Relaxed point defects in CuScO2 (R-3m)

Each is one defect in a periodic cell, named by the atoms that it adds and removes. Nearby atoms may have rearranged, and its site needn't be the most stable one. Unless it was free, the lattice is the bulk crystal's, which may come from another functional.

One interstitial H atom (Cu9HO18Sc9, net moment 1 μB), relaxed in r2SCAN with the lattice free:
37
Lattice="0.0001 -7.4302 5.6942 4.8265 8.3596 0.0009 -4.8265 8.3597 0.0008" pbc="T T T"
O 0.002 -0.007 1.81
O -1.606 2.809 1.801
O 1.62 2.784 1.806
O -3.209 5.564 1.832
O -0.002 5.564 1.832
O 3.221 5.584 1.814
O -1.605 8.378 1.833
O 1.614 8.353 1.811
O -0.005 11.144 1.807
Sc 0.002 1.862 2.811
Sc 1.608 4.646 2.82
Sc -3.213 7.431 2.839
Sc 0.002 7.43 2.839
Sc 1.613 10.222 2.812
Sc 0.007 13.006 2.821
Sc -1.606 -0.927 2.861
Sc -1.606 4.645 2.868
Sc -1.606 10.219 2.85
O 0.025 -1.871 3.835
O -1.606 0.967 3.823
O 1.59 6.488 3.836
O 1.6 0.933 3.86
O -3.221 3.704 3.858
O 0.01 3.704 3.858
O 3.221 3.724 3.854
O -1.606 6.51 3.869
O 0.015 9.293 3.861
H -1.606 -0.909 5.647
Cu -3.08 -1.789 5.681
Cu -0.131 -1.788 5.681
Cu -1.605 0.807 5.676
Cu 1.609 0.934 5.683
Cu -3.212 3.702 5.679
Cu 0.001 3.703 5.68
Cu 3.221 3.729 5.675
Cu -1.605 6.513 5.689
Cu 0.006 9.293 5.683

One O vacancy (Cu15O29Sc15), loosely relaxed in r2SCAN:
59
Lattice="4.8236 -8.3547 0 -3.2157 -7.4264 5.677 -8.0393 -0.9283 -5.677" pbc="T T T"
Cu -3.205 -9.283 -5.363
O -4.848 -6.477 -3.851
O -6.429 -3.744 -3.857
Sc -4.861 -10.233 -2.888
Sc -1.573 -10.229 -2.903
Sc -3.207 -7.389 -2.914
Sc -6.439 -7.428 -2.827
Sc 0 -7.426 -2.819
Sc -8.046 -4.643 -2.829
Sc -4.827 -4.637 -2.834
O -3.211 -11.069 -1.881
O -4.759 -8.382 -1.889
O -1.671 -8.391 -1.887
O -6.427 -11.132 -1.847
O -8.05 -8.365 -1.821
O 1.613 -8.368 -1.819
O -9.659 -5.569 -1.818
O -6.431 -5.568 -1.802
O -3.21 -5.586 -1.845
O -0.001 -5.56 -1.809
O -4.83 -2.771 -1.849
O -1.607 -2.771 -1.829
Cu -4.866 -14.014 0.003
Cu -6.392 -11.116 -0.02
Cu -0.048 -11.142 -0.023
Cu -3.192 -11.017 -0.033
Cu -8.134 -8.357 0.002
Cu -4.709 -8.387 -0.043
Cu -1.724 -8.397 -0.042
Cu 1.712 -8.358 0.003
Cu 3.246 -5.67 0.007
Cu -6.407 -5.555 0.02
Cu -3.227 -5.631 -0.015
Cu -0.002 -5.556 0.017
Cu -1.561 -2.701 -0.002
Cu 1.547 -2.699 0
O -4.792 -13.899 1.821
O -1.608 -13.934 1.842
O -6.425 -11.143 1.806
O -3.205 -11.124 1.801
O -0.009 -11.144 1.802
O -8.009 -8.341 1.818
O -4.809 -8.346 1.793
O -1.619 -8.349 1.794
O 1.579 -8.347 1.821
O -3.221 -5.584 1.813
O -0.004 -5.571 1.841
O -1.617 -2.815 1.819
Sc -1.608 -12.069 2.832
Sc 1.596 -12.085 2.823
Sc -4.802 -12.048 2.823
Sc -6.408 -9.276 2.803
Sc -0.021 -9.281 2.816
Sc -3.214 -9.25 2.866
Sc -4.801 -6.514 2.883
Sc -1.636 -6.513 2.876
O 0.004 -12.998 3.86
O -1.611 -10.203 3.851
O -3.216 -7.429 3.931

One O vacancy (Cu15O29Sc15, charge -2), relaxed in r2SCAN:
59
Lattice="4.8236 -8.3547 0 -3.2157 -7.4264 5.677 -8.0393 -0.9283 -5.677" pbc="T T T"
Cu -3.218 -9.286 -5.401
O -6.442 -3.773 -3.865
O -4.851 -6.465 -3.85
Sc -4.914 -10.224 -2.992
Sc -1.531 -10.216 -3.011
Sc -3.203 -7.361 -2.94
Sc -4.832 -4.644 -2.861
Sc -6.462 -7.454 -2.822
Sc 0.029 -7.449 -2.827
Sc -8.056 -4.635 -2.785
O -3.215 -11.013 -1.946
O -4.737 -8.4 -1.927
O -1.687 -8.406 -1.926
O -4.839 -2.788 -1.851
O -4.85 -13.889 -1.784
O -6.43 -11.15 -1.847
O -8.012 -8.364 -1.758
O 1.576 -8.361 -1.76
O -6.424 -5.558 -1.777
O -3.212 -5.588 -1.83
O 0 -5.553 -1.78
O -1.556 -2.759 -1.844
Cu -3.175 -10.99 -0.09
Cu -4.666 -8.387 -0.076
Cu -1.758 -8.391 -0.073
Cu -5.025 -14.365 0.036
Cu -0.122 -11.193 -0.025
Cu -6.368 -11.117 -0.019
Cu -9.81 -10.777 0.001
Cu 3.406 -6 0.02
Cu -3.237 -5.678 0.007
Cu -6.339 -5.497 0.042
Cu -0.047 -5.543 0.044
Cu -1.422 -2.409 -0.006
Cu 2.426 -8.364 0.062
Cu -8.859 -8.342 0.059
O -4.781 -13.87 1.84
O -3.197 -11.166 1.75
O -6.419 -11.141 1.808
O -0.028 -11.144 1.803
O -7.906 -8.33 1.837
O -4.843 -8.336 1.754
O -1.587 -8.334 1.758
O 1.477 -8.327 1.844
O -3.224 -5.598 1.835
O -1.611 -2.849 1.808
O -1.593 -13.911 1.862
O -0.014 -5.555 1.867
Sc -3.212 -9.256 2.735
Sc 1.597 -12.092 2.788
Sc -4.795 -12.04 2.831
Sc -1.6 -12.059 2.887
Sc -0.025 -9.252 2.86
Sc -6.406 -9.246 2.859
Sc -4.819 -6.527 2.977
Sc -1.619 -6.521 2.989
O -1.657 -10.182 3.846
O -3.22 -7.503 3.801
O 0.024 -12.969 3.881

One O vacancy (Cu15O29Sc15, charge -4), relaxed in r2SCAN:
59
Lattice="4.8236 -8.3547 0 -3.2157 -7.4264 5.677 -8.0393 -0.9283 -5.677" pbc="T T T"
Cu -4.438 -7.168 -5.633
Cu -6.826 -3.052 -5.642
Cu -3.216 -9.283 -5.339
O -4.917 -6.409 -3.82
O -6.393 -3.837 -3.827
Sc -4.906 -10.255 -3.058
Sc -1.536 -10.25 -3.07
Sc -3.206 -7.34 -3.077
Sc -6.435 -7.451 -2.818
Sc -4.843 -4.658 -2.812
Sc -8.067 -4.634 -2.842
O -3.217 -11.015 -1.965
O -4.713 -8.417 -1.957
O -1.711 -8.409 -1.971
O -4.793 -13.895 -1.767
O -6.428 -11.123 -1.839
O -8.016 -8.371 -1.78
O 1.564 -8.362 -1.771
O -6.462 -5.583 -1.751
O -3.189 -5.592 -1.826
O 0.014 -5.553 -1.782
O -4.839 -2.763 -1.84
O -1.614 -2.808 -1.803
Cu -3.171 -10.946 -0.097
Cu -4.645 -8.424 -0.085
Cu -1.784 -8.42 -0.101
Cu -5.209 -14.592 0.043
Cu -0.124 -11.172 -0.018
Cu -6.362 -11.089 -0.018
Cu -8.813 -8.358 0.037
Cu 2.383 -8.349 0.044
Cu -3.24 -5.67 0.006
Cu -0.041 -5.58 0.03
Cu -1.22 -2.124 0.03
Cu -6.338 -5.509 0.051
O -1.603 -8.37 1.744
O -4.717 -13.808 1.83
O -6.434 -11.142 1.805
O -3.196 -11.126 1.752
O -0.002 -11.145 1.805
O -4.829 -8.37 1.761
O -7.899 -8.33 1.825
O 1.474 -8.328 1.833
O -3.234 -5.559 1.833
O -0.004 -5.574 1.843
O -1.68 -2.912 1.832
O -1.591 -13.917 1.862
Sc -3.207 -14.87 2.837
Sc -4.797 -12.039 2.832
Sc -0.039 -9.261 2.842
Sc 1.61 -12.101 2.89
Sc -1.587 -12.048 2.881
Sc -6.397 -9.256 2.853
Sc -3.214 -9.281 2.907
Sc -4.822 -6.499 3
Sc -1.61 -6.5 2.963
O -3.205 -7.449 3.709
O -0.03 -12.948 3.905
O -1.6 -10.23 3.873

One O vacancy (Cu15O29Sc15, charge -3, atomic moments summing to 0.8 μB), relaxed in r2SCAN:
59
Lattice="4.8236 -8.3547 0 -3.2157 -7.4264 5.677 -8.0393 -0.9283 -5.677" pbc="T T T"
Cu -4.478 -7.135 -5.632
Cu -6.763 -3.13 -5.645
Cu -3.206 -9.294 -5.379
O -4.894 -6.426 -3.842
O -6.426 -3.815 -3.839
Sc -4.91 -10.237 -3.017
Sc -1.528 -10.238 -3.039
Sc -3.21 -7.347 -3.024
Sc -6.447 -7.448 -2.825
Sc -4.843 -4.651 -2.842
Sc -8.06 -4.635 -2.8
O -3.215 -11.011 -1.953
O -1.706 -8.408 -1.962
O -4.726 -8.405 -1.946
O -4.83 -13.909 -1.775
O -6.429 -11.132 -1.843
O -8.024 -8.359 -1.778
O 1.568 -8.365 -1.758
O -6.444 -5.575 -1.756
O -3.201 -5.59 -1.834
O 0.002 -5.552 -1.781
O -4.834 -2.776 -1.842
O -1.571 -2.772 -1.824
Cu -3.169 -10.964 -0.093
Cu -4.665 -8.41 -0.084
Cu -1.777 -8.419 -0.103
Cu -5.143 -14.505 0.045
Cu -0.125 -11.182 -0.017
Cu -6.359 -11.089 -0.02
Cu -8.821 -8.364 0.047
Cu -3.249 -5.669 0.001
Cu -0.052 -5.558 0.035
Cu -1.3 -2.258 0.023
Cu 2.405 -8.367 0.057
Cu -6.331 -5.504 0.055
O -3.195 -11.152 1.749
O -1.592 -8.354 1.733
O -4.746 -13.836 1.829
O -6.426 -11.137 1.805
O -0.015 -11.143 1.809
O -7.899 -8.325 1.833
O -4.838 -8.347 1.756
O 1.474 -8.331 1.84
O -3.236 -5.576 1.829
O -1.64 -2.878 1.828
O -1.586 -13.911 1.872
O -0.007 -5.558 1.851
Sc -3.195 -14.871 2.844
Sc 1.6 -12.099 2.848
Sc -4.797 -12.037 2.83
Sc -3.211 -9.269 2.789
Sc -1.589 -12.052 2.902
Sc -6.4 -9.25 2.859
Sc -0.037 -9.256 2.857
Sc -1.615 -6.51 2.94
Sc -4.816 -6.508 3.01
O -3.196 -7.484 3.748
O -0.001 -12.949 3.91
O -1.64 -10.196 3.863

One O vacancy (Cu15O29Sc15, charge -1, atomic moments summing to 0.7 μB), loosely relaxed in r2SCAN:
59
Lattice="4.8236 -8.3547 0 -3.2157 -7.4264 5.677 -8.0393 -0.9283 -5.677" pbc="T T T"
Cu -3.218 -9.29 -5.413
O -4.857 -6.485 -3.851
O -6.442 -3.762 -3.856
Sc -1.545 -10.224 -2.957
Sc -4.892 -10.231 -2.929
Sc -3.209 -7.367 -2.921
Sc -4.827 -4.649 -2.867
Sc -6.457 -7.445 -2.804
Sc 0.024 -7.44 -2.807
Sc -8.049 -4.641 -2.792
O -3.211 -11.038 -1.911
O -4.745 -8.394 -1.903
O -1.685 -8.399 -1.91
O -4.834 -2.788 -1.854
O -4.853 -13.918 -1.806
O -6.432 -11.143 -1.845
O -8.057 -8.363 -1.783
O 1.619 -8.366 -1.778
O -6.42 -5.558 -1.783
O -3.21 -5.584 -1.845
O -0.007 -5.553 -1.788
O -1.579 -2.762 -1.835
Cu -3.165 -10.997 -0.061
Cu -4.66 -8.394 -0.059
Cu -1.765 -8.403 -0.065
Cu -4.983 -14.244 0.016
Cu -0.106 -11.201 -0.027
Cu -6.377 -11.117 -0.019
Cu -9.781 -10.84 0.008
Cu -8.71 -8.357 0.047
Cu 2.277 -8.353 0.048
Cu 3.356 -5.902 0.013
Cu -3.242 -5.648 -0.014
Cu -6.353 -5.492 0.037
Cu -0.031 -5.533 0.035
Cu -1.478 -2.527 0
O -4.782 -13.899 1.829
O -6.419 -11.139 1.804
O -3.198 -11.148 1.777
O -0.026 -11.146 1.802
O -7.957 -8.325 1.835
O -4.823 -8.344 1.77
O -1.602 -8.345 1.765
O 1.533 -8.333 1.84
O -3.223 -5.584 1.811
O -1.608 -2.83 1.82
O -1.604 -13.912 1.857
O -0.001 -5.557 1.856
Sc 1.593 -12.086 2.799
Sc -4.798 -12.045 2.821
Sc -6.407 -9.255 2.83
Sc -3.211 -9.256 2.801
Sc -0.024 -9.261 2.833
Sc -1.605 -12.059 2.879
Sc -4.809 -6.518 2.911
Sc -1.625 -6.514 2.896
O -3.212 -7.461 3.844
O 0.021 -12.989 3.868
O -1.633 -10.182 3.856

One O vacancy (Cu15O29Sc15, charge +2), loosely relaxed in HSE06:
59
Lattice="4.8236 -8.3547 0 -3.2157 -7.4264 5.677 -8.0393 -0.9283 -5.677" pbc="T T T"
Cu -4.815 -6.501 -5.665
O -4.781 -6.509 -3.835
O -6.441 -3.639 -3.848
Sc -6.441 -7.421 -2.871
Sc -8.066 -4.632 -2.854
Sc -4.835 -4.635 -2.899
Sc -5.011 -10.3 -2.678
Sc -3.221 -7.238 -2.654
Sc -1.461 -10.289 -2.64
O -3.233 -11.041 -1.895
O -4.768 -8.39 -1.893
O -1.689 -8.391 -1.895
O -0.038 -5.579 -1.852
O -6.435 -5.55 -1.857
O -6.53 -11.168 -1.789
O 1.557 -8.36 -1.835
O -8.035 -8.348 -1.824
O -9.652 -5.559 -1.831
O -3.224 -5.474 -1.798
O -4.761 -2.821 -1.787
O -1.595 -2.768 -1.829
Cu -10.411 -8.623 -0.206
Cu -4.89 -13.985 -0.001
Cu 0.022 -11.166 0.033
Cu -9.668 -11.076 0.007
Cu -6.484 -11.142 0.023
Cu -3.213 -11.045 -0.043
Cu -8.003 -8.374 0.005
Cu -4.782 -8.374 -0.04
Cu -1.669 -8.377 -0.046
Cu 1.573 -8.372 0
Cu -6.432 -5.563 -0.022
Cu -0.018 -5.57 -0.022
Cu -3.24 -5.505 0.023
Cu -1.623 -2.756 0.009
O -4.896 -13.941 1.828
O -1.633 -13.93 1.81
O -6.439 -11.122 1.828
O -3.214 -11.122 1.791
O -0.026 -11.143 1.845
O 3.176 -11.096 1.847
O -8.086 -8.396 1.821
O 1.618 -8.381 1.835
O -4.838 -8.34 1.795
O -1.62 -8.335 1.786
O -3.244 -5.568 1.836
O 0.005 -5.549 1.807
Sc -3.23 -14.841 2.794
Sc -1.629 -12.074 2.844
Sc 1.558 -12.111 2.837
Sc -4.798 -12.016 2.797
Sc -6.382 -9.269 2.83
Sc -3.229 -9.26 2.809
Sc -0.068 -9.278 2.788
Sc -1.624 -6.477 2.796
Sc -4.847 -6.499 2.867
O -3.234 -7.414 3.838
O -0.036 -13.002 3.865
O -1.639 -10.19 3.857

One O vacancy (Cu15O29Sc15, charge +1, atomic moments summing to 0.5 μB), loosely relaxed in HSE06:
59
Lattice="4.8236 -8.3547 0 -3.2157 -7.4264 5.677 -8.0393 -0.9283 -5.677" pbc="T T T"
Cu -4.801 -6.528 -5.673
O -6.426 -3.698 -3.85
O -4.81 -6.497 -3.844
Sc -6.44 -7.428 -2.851
Sc -8.046 -4.643 -2.854
Sc -4.827 -4.638 -2.87
Sc -4.935 -10.273 -2.766
Sc -1.514 -10.259 -2.772
Sc -3.209 -7.31 -2.773
O -3.22 -11.071 -1.888
O -4.766 -8.385 -1.891
O -1.665 -8.383 -1.89
O -6.466 -11.15 -1.818
O -8.043 -8.36 -1.832
O 1.592 -8.362 -1.834
O -9.648 -5.559 -1.831
O -6.427 -5.563 -1.84
O -0.015 -5.573 -1.838
O -3.215 -5.54 -1.821
O -4.803 -2.795 -1.821
O -1.6 -2.768 -1.837
Cu -4.866 -13.969 -0.001
Cu -9.679 -11.059 -0.003
Cu -6.448 -11.14 0.006
Cu -3.207 -11.072 -0.038
Cu 0.001 -11.15 0.008
Cu -8.132 -8.373 -0.001
Cu -4.767 -8.37 -0.039
Cu -1.662 -8.371 -0.041
Cu 1.624 -8.364 -0.003
Cu -6.426 -5.566 -0.009
Cu -3.221 -5.56 0.009
Cu -0.002 -5.569 -0.008
Cu -1.595 -2.743 -0.002
Cu -11.053 -8.388 0.107
O -4.84 -13.915 1.827
O -1.611 -13.928 1.822
O -6.428 -11.135 1.826
O -3.21 -11.128 1.801
O -0.011 -11.147 1.832
O 3.2 -11.129 1.829
O -8.045 -8.367 1.826
O 1.612 -8.366 1.827
O -4.823 -8.345 1.801
O -1.61 -8.343 1.795
O -3.224 -5.574 1.834
O 0.005 -5.564 1.821
Sc -3.212 -14.846 2.811
Sc -1.618 -12.072 2.84
Sc 1.588 -12.095 2.826
Sc -4.797 -12.034 2.813
Sc -6.402 -9.272 2.812
Sc -3.213 -9.258 2.833
Sc -0.036 -9.278 2.804
Sc -1.618 -6.498 2.846
Sc -4.822 -6.506 2.861
O -1.617 -10.196 3.841
O -0.007 -13 3.852
O -3.213 -7.424 3.871

One O vacancy (Cu15O29Sc15), loosely relaxed in HSE06:
59
Lattice="4.8236 -8.3547 0 -3.2157 -7.4264 5.677 -8.0393 -0.9283 -5.677" pbc="T T T"
Cu -3.213 -9.286 -5.373
O -6.422 -3.737 -3.85
O -4.84 -6.478 -3.845
Sc -4.878 -10.244 -2.87
Sc -1.562 -10.235 -2.882
Sc -3.211 -7.37 -2.885
Sc -6.438 -7.43 -2.836
Sc 0.008 -7.424 -2.833
Sc -8.043 -4.647 -2.838
Sc -4.82 -4.639 -2.834
O -3.214 -11.074 -1.896
O -4.764 -8.388 -1.899
O -1.665 -8.387 -1.896
O -6.44 -11.141 -1.845
O -8.045 -8.365 -1.827
O 1.612 -8.364 -1.825
O -9.653 -5.564 -1.823
O -6.429 -5.57 -1.816
O -3.207 -5.571 -1.84
O -0.003 -5.565 -1.822
O -4.823 -2.776 -1.845
O -1.601 -2.77 -1.832
Cu -4.858 -13.983 0.004
Cu -6.423 -11.131 -0.014
Cu -3.206 -11.061 -0.043
Cu -0.021 -11.138 -0.013
Cu -8.11 -8.359 -0.001
Cu -4.751 -8.376 -0.047
Cu -1.686 -8.382 -0.043
Cu 1.676 -8.354 0.001
Cu -6.422 -5.57 0.01
Cu -3.215 -5.596 -0.005
Cu -0.001 -5.564 0.009
Cu 3.237 -5.627 0.005
Cu -1.571 -2.733 -0.001
Cu 1.574 -2.732 -0.001
O -4.8 -13.899 1.83
O -1.606 -13.93 1.837
O 3.203 -11.166 1.827
O -6.425 -11.139 1.816
O -3.208 -11.126 1.801
O -0.007 -11.144 1.816
O 1.582 -8.355 1.826
O -8.013 -8.349 1.824
O -4.81 -8.347 1.797
O -1.616 -8.346 1.799
O -3.217 -5.581 1.825
O 0 -5.571 1.839
Sc -1.611 -12.069 2.83
Sc 1.593 -12.09 2.829
Sc -4.803 -12.043 2.827
Sc -6.406 -9.276 2.812
Sc -0.025 -9.282 2.818
Sc -3.211 -9.25 2.86
Sc -4.8 -6.51 2.875
Sc -1.631 -6.508 2.871
O -1.612 -10.206 3.846
O -0.002 -12.997 3.854
O -3.213 -7.428 3.902

One O vacancy (Cu15O29Sc15, charge -1, atomic moments summing to 0.6 μB), relaxed in HSE06:
59
Lattice="4.8236 -8.3547 0 -3.2157 -7.4264 5.677 -8.0393 -0.9283 -5.677" pbc="T T T"
Cu -3.214 -9.308 -5.369
O -4.852 -6.475 -3.836
O -6.424 -3.769 -3.848
Sc -1.536 -10.228 -2.952
Sc -4.9 -10.232 -2.928
Sc -3.209 -7.367 -2.909
Sc -6.464 -7.444 -2.813
Sc 0.033 -7.445 -2.806
Sc -8.047 -4.644 -2.82
Sc -4.824 -4.645 -2.833
O -3.213 -11.05 -1.935
O -4.757 -8.388 -1.912
O -1.675 -8.395 -1.913
O -6.441 -11.148 -1.842
O -8.06 -8.356 -1.8
O 1.628 -8.361 -1.793
O -9.66 -5.559 -1.815
O -6.438 -5.567 -1.799
O -3.202 -5.584 -1.84
O 0.005 -5.551 -1.815
O -4.821 -2.785 -1.846
O -1.579 -2.771 -1.842
Cu -3.204 -11.07 -0.078
Cu -4.754 -8.379 -0.062
Cu -1.672 -8.385 -0.062
Cu -4.864 -14.061 0.014
Cu -6.416 -11.145 -0.009
Cu -0.019 -11.143 -0.016
Cu -9.698 -10.995 -0.002
Cu -8.655 -8.363 0.043
Cu 2.22 -8.349 0.048
Cu 3.251 -5.714 0.012
Cu -6.431 -5.559 0.024
Cu -3.207 -5.588 -0.003
Cu -0.005 -5.537 0.015
Cu -1.562 -2.657 -0.004
O -4.783 -13.897 1.84
O -1.606 -13.924 1.849
O -6.43 -11.144 1.821
O -3.207 -11.146 1.769
O -0.006 -11.137 1.814
O -4.823 -8.346 1.777
O -1.604 -8.346 1.777
O -3.219 -5.578 1.828
O -0.005 -5.563 1.844
O -1.622 -2.832 1.826
O -7.951 -8.328 1.855
O 1.526 -8.336 1.86
Sc -1.606 -12.06 2.835
Sc 1.591 -12.086 2.823
Sc -4.8 -12.042 2.82
Sc -6.407 -9.258 2.834
Sc -3.214 -9.254 2.808
Sc -0.025 -9.262 2.843
Sc -4.807 -6.52 2.9
Sc -1.627 -6.517 2.893
O -1.638 -10.202 3.837
O -3.215 -7.457 3.846
O 0.002 -12.986 3.856

One O vacancy (Cu15O29Sc15, charge -2), relaxed in HSE06:
59
Lattice="4.8236 -8.3547 0 -3.2157 -7.4264 5.677 -8.0393 -0.9283 -5.677" pbc="T T T"
Cu -3.217 -9.277 -5.356
O -4.846 -6.46 -3.827
O -6.426 -3.777 -3.849
Sc -4.924 -10.22 -2.99
Sc -1.515 -10.215 -3.005
Sc -3.204 -7.361 -2.923
Sc -6.471 -7.453 -2.825
Sc 0.039 -7.452 -2.819
Sc -8.055 -4.635 -2.805
Sc -4.825 -4.644 -2.831
O -3.214 -11.02 -1.969
O -4.753 -8.395 -1.93
O -1.675 -8.402 -1.926
O -1.554 -2.768 -1.85
O -4.838 -13.898 -1.806
O -6.442 -11.153 -1.839
O -8.027 -8.35 -1.774
O 1.597 -8.352 -1.775
O -6.44 -5.562 -1.792
O -3.201 -5.585 -1.829
O 0.012 -5.546 -1.806
O -4.824 -2.788 -1.842
Cu -3.203 -11.055 -0.109
Cu -4.771 -8.382 -0.078
Cu -1.655 -8.383 -0.072
Cu -4.944 -14.258 0.03
Cu -6.414 -11.135 -0.007
Cu -0.023 -11.136 -0.012
Cu -9.732 -10.93 -0.003
Cu 3.306 -5.85 0.02
Cu -6.423 -5.559 0.028
Cu -3.206 -5.595 0.008
Cu -0.011 -5.535 0.024
Cu -1.515 -2.54 -0.005
Cu 2.426 -8.361 0.061
Cu -8.861 -8.348 0.058
O -3.204 -11.16 1.739
O -6.429 -11.145 1.825
O -0.01 -11.134 1.816
O -4.841 -8.343 1.762
O -1.588 -8.34 1.768
O -3.219 -5.582 1.839
O -1.626 -2.846 1.827
O -4.782 -13.875 1.859
O -1.6 -13.921 1.85
O -7.894 -8.33 1.865
O 1.465 -8.329 1.87
O -0.011 -5.554 1.853
Sc -1.603 -12.06 2.843
Sc 1.593 -12.09 2.819
Sc -4.794 -12.04 2.822
Sc -3.213 -9.255 2.756
Sc -6.405 -9.25 2.865
Sc -0.027 -9.25 2.874
Sc -4.813 -6.527 2.945
Sc -1.622 -6.522 2.955
O -1.662 -10.202 3.831
O -3.22 -7.487 3.792
O 0.004 -12.975 3.86

One O vacancy (Cu15O29Sc15, charge -3, atomic moments summing to 0.7 μB), loosely relaxed in HSE06:
59
Lattice="4.8236 -8.3547 0 -3.2157 -7.4264 5.677 -8.0393 -0.9283 -5.677" pbc="T T T"
Cu -6.738 -3.167 -5.655
Cu -4.499 -7.117 -5.626
Cu -3.218 -9.308 -5.378
O -4.888 -6.412 -3.8
O -6.414 -3.816 -3.804
Sc -4.925 -10.238 -2.995
Sc -1.519 -10.244 -3.025
Sc -3.214 -7.339 -3.003
Sc -6.451 -7.445 -2.832
Sc -8.06 -4.632 -2.808
Sc -4.84 -4.649 -2.818
O -3.219 -11.01 -1.966
O -4.732 -8.402 -1.953
O -1.704 -8.408 -1.971
O -1.563 -2.772 -1.851
O -4.824 -13.914 -1.797
O -6.438 -11.136 -1.834
O 1.574 -8.357 -1.787
O -8.031 -8.347 -1.802
O -6.456 -5.577 -1.756
O -3.19 -5.582 -1.828
O 0.012 -5.549 -1.793
O -4.82 -2.771 -1.836
Cu -3.188 -11.018 -0.105
Cu -4.724 -8.383 -0.09
Cu -1.705 -8.397 -0.109
Cu -5.13 -14.476 0.041
Cu -6.414 -11.119 -0.004
Cu -0.052 -11.147 -0.008
Cu -8.804 -8.381 0.043
Cu -3.228 -5.619 0.007
Cu -0.009 -5.547 0.028
Cu -1.332 -2.307 0.014
Cu 2.369 -8.368 0.053
Cu -6.398 -5.548 0.057
O -3.196 -11.153 1.742
O -1.587 -8.352 1.734
O -6.429 -11.141 1.825
O -0.002 -11.138 1.819
O -4.833 -8.344 1.755
O -3.232 -5.566 1.835
O -0.001 -5.551 1.848
O -1.593 -13.917 1.874
O -4.754 -13.835 1.856
O 3.173 -11.22 1.851
O -7.897 -8.334 1.86
O 1.468 -8.343 1.871
Sc -3.195 -14.874 2.84
Sc -4.792 -12.035 2.833
Sc -3.206 -9.265 2.776
Sc -1.583 -12.055 2.883
Sc 1.597 -12.1 2.859
Sc -0.042 -9.257 2.867
Sc -6.393 -9.249 2.857
Sc -1.614 -6.505 2.916
Sc -4.812 -6.505 2.993
O -3.194 -7.477 3.721
O -1.644 -10.211 3.828
O -0.008 -12.951 3.886

One O vacancy (Cu15O29Sc15, charge -4), relaxed in HSE06:
59
Lattice="4.8236 -8.3547 0 -3.2157 -7.4264 5.677 -8.0393 -0.9283 -5.677" pbc="T T T"
Cu -4.451 -7.146 -5.633
Cu -6.805 -3.081 -5.647
Cu -3.218 -9.289 -5.339
O -4.907 -6.4 -3.785
O -6.385 -3.84 -3.79
Sc -1.529 -10.255 -3.058
Sc -3.205 -7.332 -3.056
Sc -4.92 -10.262 -3.049
Sc -6.436 -7.451 -2.827
Sc -4.842 -4.656 -2.792
Sc -8.069 -4.633 -2.84
O -3.222 -11.014 -1.98
O -4.717 -8.418 -1.971
O -1.708 -8.41 -1.98
O -4.789 -13.901 -1.782
O -6.441 -11.129 -1.833
O -8.018 -8.359 -1.803
O 1.569 -8.352 -1.798
O -6.469 -5.589 -1.751
O -3.182 -5.582 -1.821
O 0.023 -5.549 -1.788
O -4.828 -2.761 -1.833
O -1.599 -2.802 -1.835
Cu -3.193 -11.003 -0.11
Cu -4.705 -8.411 -0.097
Cu -1.721 -8.404 -0.107
Cu -5.204 -14.576 0.048
Cu -6.42 -11.118 -0.004
Cu -0.053 -11.142 -0.007
Cu -8.793 -8.365 0.035
Cu 2.359 -8.358 0.038
Cu -3.22 -5.617 0.012
Cu 0.001 -5.56 0.029
Cu -1.234 -2.144 0.026
Cu -6.407 -5.553 0.053
O -3.196 -11.133 1.745
O -1.595 -8.364 1.743
O -6.438 -11.145 1.824
O 0.006 -11.142 1.817
O -4.833 -8.366 1.755
O -3.23 -5.553 1.838
O 0.002 -5.567 1.846
O -1.599 -13.918 1.864
O -4.721 -13.8 1.864
O -7.895 -8.34 1.853
O 1.465 -8.339 1.859
O -1.689 -2.914 1.863
Sc -3.208 -14.872 2.832
Sc -4.793 -12.033 2.837
Sc -1.584 -12.05 2.872
Sc 1.609 -12.104 2.9
Sc -6.393 -9.255 2.858
Sc -3.211 -9.274 2.873
Sc -0.043 -9.261 2.851
Sc -1.609 -6.496 2.944
Sc -4.818 -6.498 2.977
O -3.203 -7.448 3.679
O -1.613 -10.235 3.838
O -0.036 -12.954 3.88
